Relaxed surfaces of ZnCo2O4 (Fd-3m)

Miller indices refer to the conventional cell with roughly a = 8.1 Å. A slab's termination, or an adsorbate's site, needn't be the most stable one. Unless it was free, the lattice is the bulk crystal's, which may come from another functional.

A (311) slab with H added as an adsorbate (24 Co, 1 H, 48 O and 12 Zn atoms, net moment 35 μB), relaxed in r2SCAN+U with the first 27 atoms held:
85
Lattice="5.7051 0 0 0 18.9216 0 0 0 21.3179" pbc="T T F"
Co 4.285 4.158 5.751
O 2.963 5.448 6.036
O 5.597 5.457 6.031
O 1.415 10.228 6.179
O 4.28 0.53 6.317
O 0.044 15.116 6.254
O 2.764 15.079 6.264
O 4.268 10.083 6.538
O 1.435 0.419 6.642
Co 4.276 6.525 6.819
Zn 1.42 8.526 6.905
Co 0.011 11.259 6.915
Co 2.819 11.259 6.91
Co 0.002 1.593 6.977
Co 2.874 1.59 6.967
Co 1.414 15.819 6.972
Zn 4.279 17.655 6.959
Zn 1.427 4.894 7.068
O 4.286 2.854 7.171
O 1.416 12.433 7.23
Zn 4.27 14.325 7.206
O 1.437 2.797 7.472
O 3.008 7.74 7.574
O 5.535 7.742 7.574
O 4.268 12.38 7.55
O 2.67 17.149 7.806
O 0.185 17.154 7.807
Co 4.257 9.092 8.172
Co 1.43 18.47 8.332
O 4.239 5.736 8.72
O 2.98 10.359 8.766
O 5.532 10.353 8.776
O 0.157 0.865 8.878
O 2.712 0.852 8.865
O 1.506 5.614 8.852
O 1.42 15.207 8.942
Zn 4.312 3.845 8.968
Zn 1.411 13.264 8.965
O 4.272 15.149 9.032
Co 2.844 6.89 9.338
Co 5.697 6.865 9.34
Co 1.457 2.126 9.426
Co 4.256 11.599 9.41
Co 2.846 16.321 9.511
Co 5.701 16.321 9.512
O 4.198 8.118 9.825
Zn 1.409 9.949 9.835
Zn 4.285 0.44 9.903
O 1.414 8.012 9.888
O 0.203 3.405 9.968
O 2.756 3.366 9.978
O 2.988 12.851 10.049
O 1.423 17.513 9.988
O 5.537 12.848 10.051
O 4.276 17.448 10.094
Co 1.499 4.695 10.513
Co 4.262 14.119 10.646
O 0.183 5.871 11.017
O 2.691 6.111 11.109
O 3.006 15.466 11.238
O 5.524 15.467 11.231
O 4.221 10.81 11.308
O 1.463 1.504 11.386
O 1.371 10.75 11.613
O 4.322 1.465 11.669
Zn 4.108 8.808 11.678
Zn 1.415 18.359 11.746
Co 1.193 7.213 11.836
Co 0.026 2.738 11.874
Co 2.917 2.732 11.895
Co 2.786 11.96 11.904
Co 5.669 11.955 11.904
Zn 1.41 14.704 11.905
Co 4.26 16.693 11.991
O 1.478 3.879 12.227
Zn 4.318 5.771 12.167
O 4.235 13.136 12.283
O 4.308 3.822 12.525
H 1.877 9.319 12.55
O 5.27 7.568 12.641
O 2.357 8.463 12.608
O 1.387 12.987 12.619
O 2.944 17.756 12.783
O 5.577 17.766 12.766
Co 4.256 0.139 13.059

A (311) slab with H added as an adsorbate (24 Co, 1 H, 48 O and 12 Zn atoms, net moment 31 μB), relaxed in r2SCAN+U with the first 27 atoms held:
85
Lattice="5.7051 0 0 0 18.9216 0 0 0 21.3179" pbc="T T F"
Co 4.285 4.158 5.751
O 2.963 5.448 6.036
O 5.597 5.457 6.031
O 1.415 10.228 6.179
O 4.28 0.53 6.317
O 0.044 15.116 6.254
O 2.764 15.079 6.264
O 4.268 10.083 6.538
O 1.435 0.419 6.642
Co 4.276 6.525 6.819
Zn 1.42 8.526 6.905
Co 0.011 11.259 6.915
Co 2.819 11.259 6.91
Co 0.002 1.593 6.977
Co 2.874 1.59 6.967
Co 1.414 15.819 6.972
Zn 4.279 17.655 6.959
Zn 1.427 4.894 7.068
O 4.286 2.854 7.171
O 1.416 12.433 7.23
Zn 4.27 14.325 7.206
O 1.437 2.797 7.472
O 3.008 7.74 7.574
O 5.535 7.742 7.574
O 4.268 12.38 7.55
O 2.67 17.149 7.806
O 0.185 17.154 7.807
Co 4.267 9.087 8.165
Co 1.43 18.473 8.332
O 4.263 5.769 8.699
O 1.449 5.699 8.817
O 2.99 10.35 8.771
O 5.536 10.352 8.772
O 0.16 0.874 8.875
O 2.709 0.857 8.87
Zn 4.308 3.879 8.95
O 1.424 15.211 8.945
Zn 1.416 13.267 8.964
O 4.277 15.155 9.031
Co 2.849 6.9 9.318
Co 5.698 6.875 9.269
Co 1.456 2.145 9.415
Co 4.263 11.6 9.404
Co 0 16.326 9.513
Co 2.85 16.326 9.512
O 4.275 8.06 9.788
Zn 1.407 9.926 9.822
Zn 4.288 0.451 9.899
O 0.199 3.437 9.93
O 2.74 3.407 9.948
O 1.395 7.993 9.866
O 5.543 12.849 10.047
O 2.997 12.859 10.04
O 1.426 17.52 9.987
O 4.28 17.457 10.089
Co 1.477 4.744 10.465
Co 4.271 14.123 10.645
O 0.17 5.971 10.893
O 2.692 6.119 11.071
O 3.015 15.474 11.24
O 5.531 15.476 11.234
O 4.241 10.799 11.294
O 1.47 1.548 11.37
Zn 4.163 8.802 11.649
O 1.383 10.742 11.6
O 4.32 1.509 11.652
Zn 1.421 18.385 11.734
Co 0.031 2.779 11.84
Co 1.213 7.239 11.784
Co 2.919 2.788 11.866
Co 2.801 11.946 11.883
Co 5.688 11.947 11.894
Zn 1.419 14.701 11.893
Co 4.267 16.709 11.987
Zn 4.34 5.82 12.116
O 1.469 3.936 12.184
O 4.249 13.127 12.267
O 4.322 3.877 12.477
O 5.301 7.567 12.635
O 2.409 8.454 12.572
H 1.93 9.306 12.565
O 1.408 12.981 12.6
O 2.952 17.785 12.768
O 5.58 17.797 12.751
Co 4.26 0.174 13.032

A (311) slab with H added as an adsorbate (24 Co, 1 H, 48 O and 12 Zn atoms, net moment 33 μB), relaxed in r2SCAN+U with the first 27 atoms held:
85
Lattice="5.7051 0 0 0 18.9216 0 0 0 21.3179" pbc="T T F"
Co 4.285 4.158 5.751
O 2.963 5.448 6.036
O 5.597 5.457 6.031
O 1.415 10.228 6.179
O 4.28 0.53 6.317
O 0.044 15.116 6.254
O 2.764 15.079 6.264
O 4.268 10.083 6.538
O 1.435 0.419 6.642
Co 4.276 6.525 6.819
Zn 1.42 8.526 6.905
Co 0.011 11.259 6.915
Co 2.819 11.259 6.91
Co 0.002 1.593 6.977
Co 2.874 1.59 6.967
Co 1.414 15.819 6.972
Zn 4.279 17.655 6.959
Zn 1.427 4.894 7.068
O 4.286 2.854 7.171
O 1.416 12.433 7.23
Zn 4.27 14.325 7.206
O 1.437 2.797 7.472
O 3.008 7.74 7.574
O 5.535 7.742 7.574
O 4.268 12.38 7.55
O 2.67 17.149 7.806
O 0.185 17.154 7.807
Co 4.267 9.084 8.164
Co 1.432 18.472 8.33
O 4.25 5.77 8.695
O 1.443 5.695 8.822
O 2.991 10.348 8.773
O 5.536 10.349 8.771
O 0.162 0.869 8.87
O 2.713 0.851 8.864
O 1.426 15.214 8.944
Zn 4.31 3.879 8.959
Zn 1.42 13.274 8.958
O 4.278 15.158 9.029
Co 2.839 6.894 9.33
Co 5.689 6.86 9.281
Co 1.46 2.136 9.413
Co 4.266 11.606 9.4
Co 0.002 16.328 9.512
Co 2.852 16.329 9.51
O 4.269 8.055 9.789
Zn 1.406 9.936 9.817
Zn 4.29 0.45 9.896
O 0.199 3.415 9.928
O 1.376 7.99 9.922
O 2.746 3.394 9.954
O 3.002 12.866 10.033
O 5.546 12.858 10.038
O 1.427 17.52 9.987
O 4.281 17.457 10.088
Co 1.47 4.73 10.47
Co 4.274 14.131 10.64
O 0.139 5.913 10.876
O 2.673 6.102 11.069
O 3.018 15.477 11.238
O 5.533 15.479 11.233
O 4.252 10.833 11.272
O 1.469 1.532 11.363
O 4.32 1.489 11.649
Zn 4.168 8.854 11.606
O 1.388 10.77 11.588
Zn 1.423 18.382 11.736
Co 0.029 2.761 11.841
Co 1.187 7.356 11.833
Co 2.915 2.766 11.87
Co 2.806 11.973 11.879
Co 5.696 11.974 11.888
Zn 1.422 14.721 11.903
Zn 4.321 5.755 12.046
Co 4.27 16.711 11.987
O 1.465 3.913 12.191
O 4.254 13.145 12.272
O 4.317 3.838 12.502
O 5.253 7.568 12.591
O 2.49 8.547 12.579
H 2.011 9.398 12.573
O 1.414 12.999 12.608
O 2.953 17.78 12.772
O 5.585 17.79 12.757
Co 4.264 0.168 13.041

A (311) slab (24 Co, 48 O and 12 Zn atoms, net moment 32 μB), relaxed in r2SCAN+U with the first 27 atoms held:
84
Lattice="5.7051 0 0 0 18.9216 0 0 0 21.3179" pbc="T T F"
Co 4.285 4.158 5.751
O 2.963 5.448 6.036
O 5.597 5.457 6.031
O 1.415 10.228 6.179
O 4.28 0.53 6.317
O 0.044 15.116 6.254
O 2.764 15.079 6.264
O 4.268 10.083 6.538
O 1.435 0.419 6.642
Co 4.276 6.525 6.819
Zn 1.42 8.526 6.905
Co 0.011 11.259 6.915
Co 2.819 11.259 6.91
Co 0.002 1.593 6.977
Co 2.874 1.59 6.967
Co 1.414 15.819 6.972
Zn 4.279 17.655 6.959
Zn 1.427 4.894 7.068
O 4.286 2.854 7.171
O 1.416 12.433 7.23
Zn 4.27 14.325 7.206
O 1.437 2.797 7.472
O 3.008 7.74 7.574
O 5.535 7.742 7.574
O 4.268 12.38 7.55
O 2.67 17.149 7.806
O 0.185 17.154 7.807
Co 4.264 9.089 8.164
Co 1.428 18.473 8.333
O 4.268 5.775 8.704
O 1.44 5.705 8.814
O 2.98 10.339 8.768
O 5.53 10.351 8.77
O 0.154 0.87 8.876
O 2.703 0.865 8.867
Zn 4.303 3.88 8.945
O 1.418 15.212 8.945
Zn 1.405 13.266 8.968
O 4.27 15.157 9.03
Co 2.848 6.899 9.313
Co 5.699 6.884 9.277
Co 1.445 2.147 9.41
Co 4.25 11.598 9.405
Co 2.844 16.326 9.512
Co 5.699 16.326 9.513
O 4.27 8.061 9.789
Zn 1.398 9.947 9.841
Zn 4.279 0.45 9.9
O 0.185 3.434 9.932
O 2.728 3.414 9.934
O 1.408 7.996 9.886
O 2.986 12.858 10.038
O 5.525 12.853 10.039
O 1.421 17.522 9.986
O 4.273 17.458 10.089
Co 1.469 4.744 10.458
Co 4.257 14.123 10.645
O 0.186 5.986 10.919
O 2.683 6.102 11.03
O 3.003 15.477 11.241
O 5.521 15.477 11.235
O 4.211 10.803 11.28
O 1.456 1.551 11.365
Zn 4.114 8.851 11.633
O 1.357 10.777 11.578
O 4.307 1.514 11.651
Zn 1.413 18.38 11.735
Co 0.015 2.786 11.84
Co 1.227 7.304 11.799
Co 2.905 2.79 11.856
Co 2.772 11.949 11.893
Co 5.668 11.955 11.891
Zn 1.409 14.703 11.901
Co 4.258 16.709 11.987
Zn 4.317 5.829 12.089
O 1.459 3.938 12.177
O 4.227 13.127 12.271
O 4.303 3.888 12.467
O 2.408 8.269 12.49
O 5.3 7.612 12.586
O 1.383 12.989 12.613
O 2.943 17.787 12.769
O 5.571 17.801 12.751
Co 4.251 0.175 13.032
